Relaxed point defects in Sr2Ag2Al (Immm)

Each is one defect in a periodic cell, named by the atoms that it adds and removes. Nearby atoms may have rearranged, and its site needn't be the most stable one. Unless it was free, the lattice is the bulk crystal's, which may come from another functional.

One Sr vacancy (Ag24Al12Sr23), relaxed in r2SCAN:
59
Lattice="9.8084 6.1107 0 0 12.2214 0 0 24.4429 13.6185" pbc="T T T"
Ag 4.976 4.5 0
Al 9.745 6.101 0
Ag 4.891 7.656 0
Sr 1.934 9.166 0
Sr 8.046 9.166 0
Ag 4.891 10.676 0
Al 9.745 12.231 0
Ag 4.976 13.832 0
Sr 7.917 15.277 0
Sr 2.942 5.929 2.143
Sr 2.942 12.403 2.143
Ag 0.018 7.593 2.267
Al 4.889 9.166 2.256
Ag 0.018 10.739 2.267
Ag 9.779 10.681 2.287
Sr 6.812 12.195 2.257
Al 5.043 15.277 2.301
Sr 6.812 18.359 2.257
Ag 9.779 19.872 2.287
Al 0.005 12.229 4.545
Ag 4.896 13.759 4.53
Sr 7.916 15.277 4.522
Ag 4.896 16.794 4.53
Al 0.005 18.325 4.545
Ag 4.871 19.849 4.512
Sr 1.939 21.388 4.482
Ag 4.871 22.926 4.512
Sr 1.892 15.277 4.583
Sr 7.857 21.388 4.563
Al 4.891 15.277 6.809
Sr 6.812 18.309 6.809
Sr 2.982 18.352 6.809
Ag 9.788 19.832 6.809
Ag 0.014 19.877 6.809
Al 4.882 21.388 6.809
Ag 0.014 22.898 6.809
Ag 9.788 22.943 6.809
Sr 2.982 24.423 6.809
Sr 6.812 24.466 6.809
Sr 1.892 27.498 9.035
Al 0.005 18.325 9.074
Ag 4.871 19.849 9.106
Sr 1.939 21.388 9.136
Sr 7.857 21.388 9.056
Ag 4.871 22.926 9.106
Al 0.005 24.45 9.074
Ag 4.896 25.981 9.088
Sr 7.916 27.498 9.096
Ag 4.896 29.016 9.088
Al 5.043 27.498 11.318
Ag 9.779 32.094 11.332
Ag 9.779 35.124 11.332
Ag 0.018 22.961 11.351
Sr 6.812 30.58 11.361
Ag 0.018 32.036 11.351
Al 4.889 33.609 11.362
Sr 6.812 36.638 11.361
Sr 2.942 24.624 11.475
Sr 2.942 30.372 11.475
